Relaxed surfaces of La6Cr6O17 (C2)

Miller indices refer to the conventional cell with roughly a = 9.6 Å, b = 5.5 Å, c = 13.3 Å, beta = 90.0°. A slab's termination, or an adsorbate's site, needn't be the most stable one. Unless it was free, the lattice is the bulk crystal's, which may come from another functional.

A (001) slab (6 Cr, 6 La and 17 O atoms, net moment 0.9 μB), relaxed in r2SCAN+U with the first 10 atoms held:
29
Lattice="5.5315 0 0 -2.7657 4.7914 0 0 0 27.9133" pbc="T T F"
O 2.458 3.226 12.215
O 1.568 0.536 12.285
O 4.336 1.132 12.339
La 0.017 3.254 12.281
Cr 2.761 1.655 13.393
La -0.004 0.071 14.5
O 3.089 0.071 14.5
O 1.179 2.184 14.462
O -1.586 2.75 14.539
Cr -0.005 3.279 15.608
O 4.334 1.91 8.026
O 1.589 2.686 7.98
La 2.638 4.759 7.958
Cr -0.001 3.154 8.912
O -1.6 3.968 9.857
La 2.764 1.748 9.989
O 1.197 4.454 9.975
O 0.328 1.801 10.276
Cr -0.003 0.111 11.167
O -0.325 1.681 16.749
La 2.773 1.681 16.705
O 1.563 3.772 16.716
O -1.193 4.372 16.76
Cr 0.01 0.061 17.922
La -0.019 3.251 18.748
O 3.915 0.51 18.91
O 3.162 3.224 18.919
O 1.161 1.216 18.995
Cr 2.801 1.566 19.985
